Relaxed crystal structures

Rb3MoO4F (R3m), relaxed in r2SCAN:
{"group": "R3m", "cell": {"a": 8.262, "c": 9.424}, "sites": [["Rb", "9b", -0.1739, 0.1739, 0.1667], ["F", "3a", 0, 0, 0.0192], ["Mo", "3a", 0, 0, 0.465], ["O", "3a", 0, 0, 0.6514], ["O", "9b", 0.1161, -0.1161, 0.3987]]}

Tl3MoO3F3 (R3), relaxed in r2SCAN:
{"group": "R3", "cell": {"a": 6.491, "c": 15.113}, "sites": [["Tl", "3a", 0, 0, 0.275], ["Tl", "3a", 0, 0, 0.5152], ["Tl", "3a", 0, 0, 0.7712], ["Mo", "3a", 0, 0, 0.0212], ["O", "9b", 0.0645, 0.2714, 0.0706], ["F", "9b", -0.0424, -0.2477, -0.0777]]}

Cs2MoO2F4 (Cm), relaxed in r2SCAN:
{"group": "Cm", "cell": {"a": 10.828, "b": 6.284, "c": 5.015, "beta": 89.8}, "sites": [["Cs", "2a", 0.3333, 0, 0.7], ["Cs", "2a", 0.6612, 0, 0.3137], ["Mo", "2a", -0.009, 0, 0.0291], ["O", "4b", -0.072, 0.2134, 0.1963], ["F", "2a", 0.1489, 0, 0.2083], ["F", "2a", -0.1355, 0, -0.2434], ["F", "4b", 0.08, 0.2097, -0.2182]]}

Cs4MoO5 (C2), relaxed in r2SCAN:
{"group": "C2", "cell": {"a": 11.979, "b": 6.227, "c": 8.306, "beta": 130.62}, "sites": [["Cs", "4c", 0.1126, 0, 0.8234], ["Cs", "4c", 0.1955, 0.53, 0.5936], ["Mo", "2a", 0, 0.4797, 0], ["O", "2a", 0, 0.1881, 0], ["O", "4c", 0.0702, 0.4828, 0.8473], ["O", "4c", 0.1709, 0.6128, 0.2263]]}

Cs2MoO2F4 (Imm2), relaxed in r2SCAN:
{"group": "Imm2", "cell": {"a": 6.523, "b": 8.824, "c": 6.645}, "sites": [["Cs", "4d", 0.5, 0.2537, 0], ["Mo", "2a", 0, 0, 0.0166], ["O", "4c", 0.2051, 0, 0.1801], ["F", "4c", 0.1973, 0, -0.2208], ["F", "4d", 0, 0.2167, -0.0247]]}

Tl2MoO2F4 (Cm), relaxed in r2SCAN:
{"group": "Cm", "cell": {"a": 10.178, "b": 6.061, "c": 4.866, "beta": 89.7}, "sites": [["Tl", "2a", 0.3333, 0, 0.7], ["Tl", "2a", 0.6584, 0, 0.3522], ["Mo", "2a", -0.0021, 0, 0.0225], ["O", "4b", -0.0716, 0.2224, 0.1871], ["F", "2a", 0.162, 0, 0.2183], ["F", "2a", -0.1248, 0, -0.2766], ["F", "4b", 0.1025, 0.2163, -0.2263]]}

Tl4MoO5 (C2), relaxed in r2SCAN:
{"group": "C2", "cell": {"a": 11.496, "b": 5.646, "c": 8.222, "beta": 134.43}, "sites": [["Tl", "4c", 0.1075, 0.03, 0.8022], ["Tl", "4c", 0.181, 0.5305, 0.5732], ["Mo", "2a", 0, 0.4659, 0], ["O", "2a", 0, 0.146, 0], ["O", "4c", 0.0992, 0.4685, 0.8834], ["O", "4c", 0.1832, 0.6056, 0.264]]}

Tl4MoO5 (I4), relaxed in r2SCAN:
{"group": "I4", "cell": {"a": 8.497, "c": 5.154}, "sites": [["Tl", "8c", 0.1069, 0.3172, 0], ["Mo", "2a", 0, 0, 0.4526], ["O", "2a", 0, 0, 0.1085], ["O", "8c", 0.1052, 0.1897, 0.5364]]}
